Relaxed crystal structures

Mn2ScMoO6 (R3), relaxed in r2SCAN:
{"group": "R3", "cell": {"a": 5.271, "c": 14.119}, "sites": [["Mo", "3a", 0, 0, 0.157], ["Mn", "3a", 0, 0, 0.3687], ["Sc", "3a", 0, 0, 0.6538], ["Mn", "3a", 0, 0, 0.8726], ["O", "9b", 0.2819, -0.0208, 0.252], ["O", "9b", 0.668, -0.0336, 0.7551]]}

MnVMoO6 (Pc), relaxed in r2SCAN:
{"group": "Pn", "cell": {"a": 4.516, "b": 4.518, "c": 9.165, "beta": 89.58}, "sites": [["Mo", "2a", 0.02, 0.7452, 0.003], ["Mn", "2a", 0.0184, 0.7508, 0.3379], ["V", "2a", 0.0192, 0.7564, 0.6732], ["O", "2a", 0.3153, 0.0551, 0.0087], ["O", "2a", 0.7199, 0.4619, 0.0136], ["O", "2a", 0.3224, 0.0555, 0.3369], ["O", "2a", 0.7125, 0.4456, 0.3374], ["O", "2a", 0.3085, 0.0336, 0.6621], ["O", "2a", 0.7214, 0.4476, 0.6669]]}

MnVMoO6 (P1), relaxed in r2SCAN:
{"group": "P1", "cell": {"a": 5.426, "b": 5.298, "c": 5.487, "alpha": 58.63, "beta": 55.07, "gamma": 58.28}, "sites": [["Mo", "1a", 0.165, 0.165, 0.165], ["V", "1a", 0.6925, 0.668, 0.6392], ["Mn", "1a", 0.9228, 0.8745, 0.8794], ["O", "1a", 0.5986, 0.8849, 0.328], ["O", "1a", 0.3315, 0.5107, 0.93], ["O", "1a", 0.961, 0.2867, 0.5384], ["O", "1a", 0.4875, -0.0458, 0.8758], ["O", "1a", 0.8671, 0.3632, 0.0339], ["O", "1a", 0.0533, 0.8023, 0.4624]]}

Mn3Mo3O8 (R3m), relaxed in r2SCAN:
{"group": "R3m", "cell": {"a": 5.845, "c": 16.262}, "sites": [["Mo", "9b", 0.4778, 0.5222, 0.5], ["Mn", "3a", 0, 0, 0.0141], ["Mn", "3a", 0, 0, 0.3646], ["Mn", "3a", 0, 0, 0.621], ["O", "3a", 0, 0, 0.2337], ["O", "3a", 0, 0, 0.744], ["O", "9b", 0.1835, 0.8165, 0.586], ["O", "9b", 0.8272, 0.1728, 0.4301]]}

Fe2MoO4 (Imm2), relaxed in r2SCAN:
{"group": "Imm2", "cell": {"a": 6.145, "b": 5.808, "c": 8.631}, "sites": [["Fe", "2a", 0, 0, 0.112], ["Fe", "2b", 0, 0.5, 0.8591], ["Fe", "4c", 0.2645, 0, 0.755], ["Mo", "4d", 0, 0.2206, 0.4985], ["O", "4d", 0, 0.2475, 0.2593], ["O", "4d", 0, 0.2326, 0.7373], ["O", "4c", 0.2743, 0, 0.9939], ["O", "4c", 0.2639, 0, 0.506]]}

MgMnMoO4 (Imm2), relaxed in r2SCAN:
{"group": "Imm2", "cell": {"a": 6.201, "b": 5.71, "c": 8.847}, "sites": [["Mn", "2a", 0, 0, 0.112], ["Mn", "2b", 0, 0.5, 0.8571], ["Mg", "4c", 0.2566, 0, 0.7536], ["Mo", "4d", 0, 0.2148, 0.4955], ["O", "4d", 0, 0.2537, 0.2725], ["O", "4d", 0, 0.229, 0.7194], ["O", "4c", 0.2774, 0, 0.9872], ["O", "4c", 0.2595, 0, 0.5108]]}

LiFe2MoO6 (R3), relaxed in r2SCAN:
{"group": "R3", "cell": {"a": 5.075, "c": 13.66}, "sites": [["Mo", "3a", 0, 0, 0.16], ["Fe", "3a", 0, 0, 0.3597], ["Fe", "3a", 0, 0, 0.6547], ["Li", "3a", 0, 0, 0.8767], ["O", "9b", 0.2884, -0.023, 0.2572], ["O", "9b", 0.6634, -0.024, 0.7595]]}

Mn3Mo3O8 (C2/m), relaxed in r2SCAN+U:
{"group": "C2/m", "cell": {"a": 10.519, "b": 6.346, "c": 6.137, "beta": 123.52}, "sites": [["Mn", "2a", 0, 0, 0], ["Mn", "4i", 0.383, 0, 0.1262], ["Mo", "2c", 0, 0, 0.5], ["Mo", "4f", 0.25, 0.25, 0.5], ["O", "4i", 0.2442, 0, 0.7262], ["O", "4i", 0.2539, 0, 0.2749], ["O", "8j", 0.0082, 0.2162, 0.2383]]}

Ca2MnMoO6 (R3), relaxed in r2SCAN:
{"group": "R3", "cell": {"a": 5.519, "c": 13.661}, "sites": [["Mo", "3a", 0, 0, 0], ["Mn", "3a", 0, 0, 0.5054], ["Ca", "3a", 0, 0, 0.2691], ["Ca", "3a", 0, 0, 0.771], ["O", "9b", 0.0795, 0.3258, 0.0692], ["O", "9b", 0.6384, 0.9093, 0.5746]]}

Ca2FeMoO6 (R3), relaxed in r2SCAN:
{"group": "R3", "cell": {"a": 5.489, "c": 13.259}, "sites": [["Mo", "3a", 0, 0, 0], ["Fe", "3a", 0, 0, 0.5004], ["Ca", "3a", 0, 0, 0.2537], ["Ca", "3a", 0, 0, 0.7543], ["O", "9b", 0.0876, 0.3262, 0.0811], ["O", "9b", 0.6565, 0.9043, 0.5826]]}
